Relaxed structures from a DFT study of Cl on an outer site of N in free-standing monolayer MoSi2N4

They can include metastable forms and reference structures, such as a clean host or a free molecule. Learned potentials proposed many of the starting structures, and made any amorphous part.

A slab (ClMo36N143Si72, charge -2), relaxed in rev-vdW-DF2:
252
Lattice="17.4158 0 0 -8.7079 15.0825 0 0 0 23" pbc="T T F"
N 1.451 0.839 7.008
N 4.355 0.838 7.003
N 7.258 0.837 6.994
N 10.159 0.836 6.991
N 13.061 0.837 6.994
N 15.964 0.838 7.003
N -0.001 3.354 6.999
N 2.903 3.354 6.999
N 5.807 3.354 6.997
N 8.709 3.355 6.993
N 11.61 3.355 6.992
N 14.512 3.354 6.996
N -1.453 5.87 7.002
N 1.451 5.867 7.004
N 4.356 5.87 7.002
N 7.258 5.873 7
N 10.159 5.874 6.999
N 13.06 5.873 7
N -2.906 8.386 7.01
N -0.001 8.381 7.007
N 2.904 8.381 7.007
N 5.809 8.386 7.01
N 8.71 8.39 7.011
N 11.608 8.39 7.011
N -4.36 10.902 7.022
N -1.454 10.895 7.01
N 1.451 10.892 7.006
N 4.357 10.895 7.01
N 7.262 10.902 7.022
N 10.159 10.904 7.026
N -5.807 13.413 7.023
N -2.904 13.408 7.009
N 0 13.405 7.001
N 2.903 13.405 7.001
N 5.807 13.408 7.009
N 8.71 13.413 7.023
Si 0 1.677 7.522
Si 2.903 1.677 7.522
Si 5.806 1.676 7.514
Si 8.708 1.676 7.506
Si 11.61 1.676 7.506
Si 14.512 1.676 7.514
Si -1.452 4.191 7.516
Si 1.451 4.189 7.519
Si 4.354 4.191 7.516
Si 7.257 4.194 7.51
Si 10.159 4.195 7.508
Si 13.061 4.194 7.51
Si -2.904 6.708 7.52
Si 0 6.703 7.521
Si 2.903 6.703 7.521
Si 5.806 6.708 7.52
Si 8.709 6.712 7.518
Si 11.61 6.712 7.518
Si -4.357 9.226 7.531
Si -1.453 9.22 7.524
Si 1.451 9.217 7.522
Si 4.356 9.22 7.524
Si 7.259 9.226 7.531
Si 10.159 9.229 7.534
Si -2.905 11.736 7.532
Si -0.001 11.731 7.521
Si 2.904 11.731 7.521
Si 5.808 11.736 7.531
Si -4.355 14.248 7.535
Si -1.452 14.245 7.518
Si 1.451 14.244 7.512
Si 4.355 14.245 7.518
Si 7.257 14.248 7.535
Si -7.257 14.251 7.546
Si -5.808 11.743 7.551
Si 8.711 11.743 7.551
N 5.813 1.675 9.248
N 8.712 1.677 9.242
N 11.607 1.677 9.242
N 14.505 1.675 9.247
N 7.259 4.198 9.246
N 10.159 4.2 9.244
N 13.059 4.198 9.246
N 1.451 14.241 9.25
N -0.002 1.678 9.254
N 2.905 1.678 9.254
N -1.453 4.192 9.251
N 1.451 4.186 9.255
N 4.356 4.192 9.251
N -2.902 6.708 9.257
N 0.001 6.699 9.258
N 2.902 6.699 9.258
N 5.805 6.708 9.257
N 8.708 6.717 9.256
N 11.61 6.717 9.256
N -4.356 9.228 9.268
N -1.451 9.216 9.262
N 1.451 9.212 9.26
N 4.354 9.216 9.262
N 7.259 9.228 9.268
N 10.159 9.235 9.27
N -2.903 11.733 9.268
N 0.001 11.727 9.258
N 2.902 11.727 9.258
N 5.806 11.733 9.268
N -5.813 11.752 9.287
N 8.715 11.752 9.287
N -4.351 14.244 9.269
N -1.448 14.241 9.254
N 4.351 14.241 9.254
N 7.254 14.244 9.269
N -7.257 14.255 9.282
Mo 0.002 0.01 10.518
Mo 2.901 0.01 10.518
Mo 5.811 0.002 10.504
Mo 8.711 0.001 10.495
Mo 11.608 0.001 10.495
Mo 14.507 0.002 10.504
Mo 1.451 2.51 10.503
Mo 4.361 2.514 10.493
Mo 7.264 2.519 10.487
Mo 10.159 2.52 10.485
Mo 13.054 2.519 10.487
Mo 15.958 2.514 10.493
Mo -2.903 5.029 10.499
Mo 0.001 5.019 10.504
Mo 2.902 5.019 10.504
Mo 5.806 5.029 10.499
Mo 8.709 5.037 10.494
Mo 11.609 5.037 10.494
Mo -4.353 7.548 10.506
Mo -1.449 7.537 10.506
Mo 1.451 7.534 10.505
Mo 4.352 7.537 10.506
Mo 7.256 7.548 10.506
Mo 10.159 7.554 10.507
Mo -5.807 10.072 10.521
Mo -2.901 10.057 10.512
Mo 0.001 10.051 10.506
Mo 2.901 10.051 10.506
Mo 5.804 10.057 10.512
Mo 8.709 10.072 10.521
Mo -4.353 12.577 10.523
Mo -1.449 12.568 10.507
Mo 1.451 12.566 10.503
Mo 4.351 12.568 10.507
Mo 7.255 12.577 10.523
Mo -7.257 12.608 10.558
N -0.027 1.684 11.733
N 2.93 1.683 11.734
N 5.83 1.685 11.736
N 8.717 1.683 11.732
N 11.601 1.683 11.732
N 14.488 1.685 11.736
N -1.455 4.181 11.746
N 4.357 4.181 11.747
N 7.264 4.195 11.737
N 10.159 4.197 11.735
N 13.055 4.195 11.737
N -2.901 6.7 11.75
N 5.804 6.7 11.75
N 8.708 6.71 11.747
N 11.61 6.709 11.747
N -1.441 14.246 11.747
N 1.451 14.245 11.743
N 4.344 14.246 11.747
N 1.451 4.173 11.75
N 0.002 6.692 11.751
N 2.901 6.692 11.751
N -4.351 9.22 11.757
N -1.447 9.21 11.753
N 1.451 9.208 11.752
N 4.35 9.21 11.753
N 7.254 9.22 11.757
N 10.159 9.227 11.761
N -5.802 11.744 11.777
N -2.894 11.729 11.758
N 0.003 11.726 11.751
N 2.899 11.726 11.751
N 5.797 11.729 11.758
N 8.704 11.744 11.776
N -7.257 14.329 11.823
N -4.341 14.255 11.763
N 7.243 14.255 11.763
Si -0.039 1.481 13.504
Si 2.942 1.481 13.504
Si 5.861 1.672 13.482
Si 8.725 1.676 13.473
Si 11.593 1.676 13.473
Si 14.457 1.672 13.482
Si -1.434 4.129 13.495
Si 1.451 4.084 13.503
Si 4.337 4.129 13.495
Si 7.261 4.193 13.48
Si 10.159 4.198 13.477
Si 13.057 4.193 13.48
Si -2.894 6.686 13.493
Si 0.008 6.656 13.495
Si 2.895 6.656 13.495
Si 5.797 6.686 13.493
Si 8.708 6.716 13.49
Si 11.611 6.716 13.49
Si -4.354 9.229 13.502
Si -1.447 9.198 13.497
Si 1.451 9.19 13.495
Si 4.349 9.198 13.497
Si 7.257 9.23 13.502
Si 10.159 9.248 13.506
Si -2.903 11.726 13.505
Si 0.001 11.715 13.495
Si 2.901 11.715 13.495
Si 5.806 11.726 13.505
Si -5.82 11.801 13.534
Si 8.722 11.802 13.534
Si -4.362 14.241 13.529
Si -1.445 14.235 13.493
Si 1.451 14.235 13.486
Si 4.348 14.236 13.492
Si 7.265 14.241 13.529
Si -7.257 14.674 13.756
N 4.496 0.824 14.016
N 7.307 0.831 13.987
N 10.159 0.832 13.987
N 13.011 0.831 13.987
N 15.823 0.824 14.016
N -0.005 3.254 13.987
N 2.908 3.254 13.987
N 5.829 3.349 13.988
N 14.489 3.349 13.988
N 8.716 3.355 13.983
N 11.603 3.355 13.982
N -1.449 5.827 13.995
N 1.451 5.8 13.994
N 4.352 5.827 13.995
N 7.262 5.867 13.994
N 10.159 5.872 13.992
N 13.057 5.867 13.994
N 0.003 8.345 13.999
N 2.9 8.345 13.999
N -2.901 8.366 14.001
N 5.804 8.366 14.001
N 8.71 8.386 14.003
N 11.609 8.386 14.003
N -4.355 10.897 14.006
N -1.445 10.873 14.003
N 1.451 10.869 14
N 4.347 10.873 14.002
N 7.258 10.897 14.006
N 10.159 10.91 14.015
N -5.796 13.438 14.03
N -2.877 13.392 14
N 0.009 13.392 13.997
N 2.894 13.392 13.996
N 5.78 13.392 14
N 8.699 13.438 14.03
Cl 1.451 0.177 16.009
